Relaxed structures: TiPd2In

Films of TiPd2In with (110) faces were cut to different thicknesses. Each has the bulk's composition, and bare surfaces. The in-plane lattice was held at the bulk's, and all atoms relaxed.

TiPd2In (Fm-3m), relaxed in PBEsol:
{"group": "Fm-3m", "cell": {"a": 6.361}, "sites": [["In", "4b", 0, 0, 0.5], ["Pd", "8c", 0.25, 0.25, 0.25], ["Ti", "4a", 0, 0, 0]]}

The (110) surface of TiPd2In (Fm-3m), 4.5 Å film, relaxed in r2SCAN:
8
Lattice="4.5264 0 0 0 6.4013 0 0 0 15.2488" pbc="T T F"
In 2.263 0 6.258
Pd 0 1.701 6.558
Pd 0 4.701 6.558
Ti 2.263 3.201 6.858
Ti 0 0 8.391
Pd 2.263 1.5 8.691
Pd 2.263 4.901 8.691
In 0 3.201 8.991

The (110) surface of TiPd2In (Fm-3m), 4.5 Å film, relaxed in PBEsol:
8
Lattice="4.4976 0 0 0 6.3605 0 0 0 15.2488" pbc="T T F"
In 2.249 0 6.26
Pd 0 1.693 6.575
Pd 0 4.668 6.575
Ti 2.249 3.18 6.844
Ti 0 0 8.405
Pd 2.249 1.487 8.673
Pd 2.249 4.873 8.673
In 0 3.18 8.988

The (110) surface of TiPd2In (Fm-3m), 6.7 Å film, relaxed in r2SCAN:
12
Lattice="4.5264 0 0 0 6.4013 0 0 0 17.4976" pbc="T T F"
In 2.263 0 6.312
Pd 0 1.602 6.619
Ti 2.263 3.201 6.638
Pd 0 4.799 6.619
Ti 0 0 8.749
Pd 2.263 1.553 8.749
In 0 3.201 8.749
Pd 2.263 4.849 8.749
Pd 0 1.602 10.879
Ti 2.263 3.201 10.86
Pd 0 4.799 10.879
In 2.263 0 11.186

The (110) surface of TiPd2In (Fm-3m), 6.7 Å film, relaxed in PBEsol:
12
Lattice="4.4976 0 0 0 6.3605 0 0 0 17.4976" pbc="T T F"
In 2.249 0 6.318
Pd 0 1.592 6.63
Pd 0 4.768 6.63
Ti 2.249 3.18 6.66
Ti 0 0 8.749
Pd 2.249 1.529 8.749
In 0 3.18 8.749
Pd 2.249 4.831 8.749
Ti 2.249 3.18 10.838
Pd 0 1.592 10.868
Pd 0 4.768 10.868
In 2.249 0 11.179

The (110) surface of TiPd2In (Fm-3m), 9.0 Å film, relaxed in r2SCAN:
16
Lattice="4.5264 0 0 0 6.4013 0 0 0 19.7464" pbc="T T F"
In 2.263 0 6.324
Pd 0 1.646 6.625
Ti 2.263 3.201 6.571
Pd 0 4.755 6.625
Ti 0 0 8.675
Pd 2.263 1.627 8.672
Pd 2.263 4.774 8.672
In 0 3.201 8.854
In 2.263 0 10.892
Pd 0 1.573 11.075
Ti 2.263 3.201 11.071
Pd 0 4.828 11.075
Pd 2.263 1.555 13.121
Pd 2.263 4.847 13.121
Ti 0 0 13.176
In 0 3.201 13.422

The (110) surface of TiPd2In (Fm-3m), 9.0 Å film, relaxed in PBEsol:
16
Lattice="4.4976 0 0 0 6.3605 0 0 0 19.7464" pbc="T T F"
In 2.249 0 6.336
Pd 0 1.636 6.649
Ti 2.249 3.18 6.581
Pd 0 4.724 6.649
Ti 0 0 8.69
Pd 2.249 1.615 8.668
Pd 2.249 4.746 8.668
In 0 3.18 8.871
In 2.249 0 10.875
Pd 0 1.565 11.079
Ti 2.249 3.18 11.057
Pd 0 4.795 11.079
Pd 2.249 1.544 13.097
Pd 2.249 4.817 13.097
Ti 0 0 13.165
In 0 3.18 13.41

The (110) surface of TiPd2In (Fm-3m), 11.2 Å film, relaxed in r2SCAN:
20
Lattice="4.5264 0 0 0 6.4013 0 0 0 21.9951" pbc="T T F"
In 2.263 0 6.305
Pd 0 1.639 6.608
Ti 2.263 3.201 6.593
Pd 0 4.762 6.608
Ti 0 0 8.666
Pd 2.263 1.596 8.687
Pd 2.263 4.806 8.687
In 0 3.201 8.821
In 2.263 0 10.998
Pd 0 1.544 10.998
Ti 2.263 3.201 10.998
Pd 0 4.857 10.998
In 0 3.201 13.174
Ti 0 0 13.329
Pd 2.263 1.596 13.308
Pd 2.263 4.806 13.308
Pd 0 1.639 15.387
Ti 2.263 3.201 15.403
Pd 0 4.762 15.387
In 2.263 0 15.69

The (110) surface of TiPd2In (Fm-3m), 11.2 Å film, relaxed in PBEsol:
20
Lattice="4.4976 0 0 0 6.3605 0 0 0 21.9951" pbc="T T F"
In 2.249 0 6.329
Pd 0 1.632 6.638
Ti 2.249 3.18 6.622
Pd 0 4.728 6.638
Ti 0 0 8.683
Pd 2.249 1.579 8.7
Pd 2.249 4.782 8.7
In 0 3.18 8.844
In 2.249 0 10.998
Pd 0 1.527 10.998
Ti 2.249 3.18 10.998
Pd 0 4.834 10.998
In 0 3.18 13.152
Ti 0 0 13.313
Pd 2.249 1.579 13.295
Pd 2.249 4.782 13.295
Pd 0 1.632 15.358
Ti 2.249 3.18 15.373
Pd 0 4.728 15.358
In 2.249 0 15.666
